Relaxed surfaces of V2P (Pnnm)

Miller indices refer to the conventional cell with roughly a = 10.7 Å, b = 13.4 Å, c = 3.2 Å. A slab's termination, or an adsorbate's site, needn't be the most stable one. Unless it was free, the lattice is the bulk crystal's, which may come from another functional.

A (100) slab (12 P and 24 V atoms), relaxed in r2SCAN:
36
Lattice="3.2134 0 0 0 13.2959 0 0 0 25.5372" pbc="T T F"
P 1.607 12.267 7.266
P 1.607 2.098 7.92
V 0 10.71 8.091
V 0 0.364 8.476
V 1.607 5.515 9.042
V 0 7.567 8.976
V 0 3.3 9.221
P 1.607 9.316 9.161
V 1.607 11.837 9.724
V 1.607 1.458 10.353
P 1.607 3.909 10.843
V 1.607 7.665 10.976
V 0 9.852 10.975
V 0 5.614 11.288
V 0 13.019 11.639
V 0 2.74 12.136
P 1.607 11.287 12.071
P 0 7.796 12.689
P 1.607 1.148 12.849
V 1.607 9.388 13.402
P 0 4.639 13.467
V 1.607 6.371 13.899
V 1.607 12.262 14.251
V 0 1.017 14.562
V 1.607 3.204 14.563
P 0 10.557 14.695
V 0 8.106 15.185
V 0 5.189 15.814
V 1.607 9.948 16.317
P 0 2.668 16.377
V 0 12.163 16.496
V 1.607 0.919 16.561
V 1.607 7.012 17.062
V 1.607 4.062 17.448
P 0 8.746 17.618
P 0 5.619 18.272

A (010) slab (12 P and 24 V atoms, net moment 0.3 μB), relaxed in r2SCAN with the first 13 atoms held:
36
Lattice="3.2134 0 0 0 10.867 0 0 0 27.1395" pbc="T T F"
V 1.607 3.853 11.493
V 0 1.222 12.213
V 1.607 9.888 12.246
P 0 8.205 12.396
V 0 5.736 12.685
P 0 3.379 13.212
P 1.607 0.738 13.928
V 1.607 7.444 13.977
V 0 9.911 14.453
V 1.607 4.478 14.64
V 0 2.011 15.116
P 0 6.171 15.165
P 1.607 8.812 15.881
P 0 4.648 7.224
V 0 8.762 7.34
V 1.607 6.304 7.909
V 0 1.14 8.154
P 1.607 10.223 8.27
V 1.607 3.386 8.478
P 0 7.476 9.221
V 0 5.109 9.736
P 0 2.674 10.088
V 1.607 0.953 10.167
V 0 9.645 10.197
V 1.607 7.024 10.965
V 1.607 0.309 16.381
P 1.607 2.766 16.686
V 0 4.458 16.885
V 1.607 6.673 16.939
V 0 9.299 17.585
V 0 1.569 18.106
V 1.607 4.087 18.809
V 0 6.429 18.901
P 1.607 8.197 19.114
V 1.607 10.674 19.223
P 1.607 2.014 19.945

A (110) slab (24 P and 48 V atoms, net moment 1.2 μB), relaxed in r2SCAN with the first 34 atoms held:
72
Lattice="3.2134 0 0 0 17.1718 0 0 0 31.179" pbc="T T F"
V 0 10.349 11.784
P 0 8.009 11.929
V 1.607 12.43 12.288
V 1.607 6.378 12.65
V 0 4.227 12.757
V 1.607 1.917 13.02
V 0 14.545 12.992
P 1.607 16.417 13.001
P 1.607 10.235 13.521
V 0 8.6 14.231
V 0 0.194 14.399
P 1.607 13.514 14.447
P 0 6.014 14.486
V 0 11.713 14.5
P 0 2.582 14.663
V 1.607 4.308 14.897
V 1.607 15.652 15.485
V 1.607 7.195 15.694
V 1.607 10.019 15.914
V 1.607 1.562 16.124
V 1.607 12.906 16.711
P 0 14.631 16.945
V 0 5.501 17.108
P 0 11.2 17.123
P 1.607 3.699 17.162
V 0 17.02 17.21
V 0 8.613 17.378
P 1.607 6.979 18.088
P 1.607 0.797 18.608
V 0 2.669 18.616
V 1.607 15.296 18.589
V 0 12.986 18.851
V 1.607 10.836 18.959
V 1.607 4.783 19.32
V 1.607 3.09 7.33
V 1.607 0.688 7.401
V 1.607 11.829 7.881
V 1.607 5.981 8.431
P 0 7.755 8.396
P 1.607 14.056 8.571
P 0 4.224 8.718
V 0 10.117 8.804
V 0 15.81 8.815
V 0 1.741 9.036
P 1.607 0.107 9.721
V 0 12.957 10.138
V 1.607 8.39 10.161
P 1.607 11.074 10.196
V 0 6.107 10.404
V 1.607 3.934 10.571
V 1.607 15.072 10.865
P 0 2.329 11.294
V 0 0.017 11.45
P 0 9.213 19.688
V 0 6.874 19.819
V 0 0.034 20.18
P 0 14.887 20.312
V 1.607 2.113 20.745
V 1.607 13.247 21.004
V 0 11.112 21.199
P 1.607 6.155 21.404
V 1.607 8.839 21.443
V 0 4.279 21.455
P 1.607 17.033 22.07
V 0 15.387 22.525
V 0 1.492 22.685
V 0 7.117 22.795
P 0 13.021 22.887
P 1.607 3.215 23.012
V 1.607 11.241 23.147
P 0 9.474 23.204
V 1.607 5.422 23.723

A (120) slab (24 P and 48 V atoms, net moment 2.7 μB), relaxed in r2SCAN with the first 27 atoms held:
72
Lattice="3.2134 0 0 0 25.4783 0 0 0 25.8867" pbc="T T F"
P 1.607 5.308 11.14
V 1.607 13.702 11.056
P 0 17.954 11.082
V 1.607 22.305 11.113
V 1.607 10.713 11.258
P 0 9.008 11.607
V 0 3.538 11.75
V 1.607 1.31 11.784
V 0 24.657 11.995
V 0 6.666 12.146
V 0 20.211 12.124
V 0 15.596 12.177
V 1.607 18.216 12.936
P 0 22.497 12.905
V 0 12.57 12.951
V 1.607 8.526 13.322
P 1.607 14.288 13.387
P 1.607 3.046 13.463
P 1.607 10.887 13.596
V 1.607 5.407 13.737
P 1.607 25.123 13.672
V 0 1.363 14.108
V 1.607 21.195 14.124
P 0 16.915 14.154
V 0 7.267 14.914
V 0 19.201 14.935
V 0 23.815 14.882
V 0 3.315 7.602
P 1.607 5.024 7.708
P 1.607 19.203 7.696
P 1.607 1.557 7.769
V 1.607 24.666 7.809
P 1.607 15.763 7.94
V 1.607 21.629 8.152
P 0 7.818 8.495
V 1.607 12.119 8.549
V 0 17.554 8.503
V 0 14.532 9.214
V 0 23.459 9.225
V 0 10.001 9.262
V 0 5.658 9.352
V 0 1.053 9.594
V 1.607 3.331 9.586
P 0 21.108 9.785
V 1.607 19.398 10.058
V 1.607 7.761 10.33
P 0 12.208 10.302
V 1.607 16.423 10.305
P 1.607 24.822 10.269
V 0 14.755 15.063
V 0 10.323 15.291
V 1.607 12.621 15.263
P 0 4.946 15.473
V 1.607 3.244 15.791
V 1.607 0.244 15.989
P 1.607 8.589 15.987
V 1.607 17.035 15.992
P 0 21.491 16
P 0 1.786 16.722
V 1.607 6.175 16.779
V 1.607 19.908 16.782
V 1.607 23.031 16.834
P 1.607 14.481 16.898
V 0 12.685 17.212
V 1.607 10.58 17.384
P 0 18.268 17.425
V 0 8.306 17.685
V 0 4.005 17.815
V 0 15.922 17.776
V 0 25.066 17.84
V 1.607 1.841 18.478
P 0 6.183 18.661
